Relaxed structures from a DFT study of a free-standing 1.95 nm thick (001) film of WSi2 (I4/mmm); 15 atomic layers, both faces Si-terminated and cut 1.29 Å above the next W layer

They can include metastable forms, forms that only their symmetry keeps from distorting, and reference structures, such as a clean host or a free molecule. Many lattices were held, and may come from another functional.

A film (10 Si and 5 W atoms), relaxed in PBEsol:
15
Lattice="3.2138 0 0 0 3.2138 0 0 0 33.2" pbc="T T F"
Si 0 0 7.546
W 1.607 1.607 8.814
Si 0 0 10.078
Si 1.607 1.607 11.371
W 0 0 12.689
Si 1.607 1.607 13.975
Si 0 0 15.304
W 1.607 1.607 16.6
Si 0 0 17.896
Si 1.607 1.607 19.225
W 0 0 20.511
Si 1.607 1.607 21.829
Si 0 0 23.122
W 1.607 1.607 24.386
Si 0 0 25.654

A film (10 Si and 5 W atoms), relaxed in r2SCAN:
15
Lattice="3.2138 0 0 0 3.2138 0 0 0 33.2" pbc="T T F"
Si 0 0 7.576
W 1.607 1.607 8.826
Si 0 0 10.091
Si 1.607 1.607 11.385
W 0 0 12.695
Si 1.607 1.607 13.977
Si 0 0 15.31
W 1.607 1.607 16.6
Si 0 0 17.89
Si 1.607 1.607 19.223
W 0 0 20.505
Si 1.607 1.607 21.815
Si 0 0 23.109
W 1.607 1.607 24.374
Si 0 0 25.624
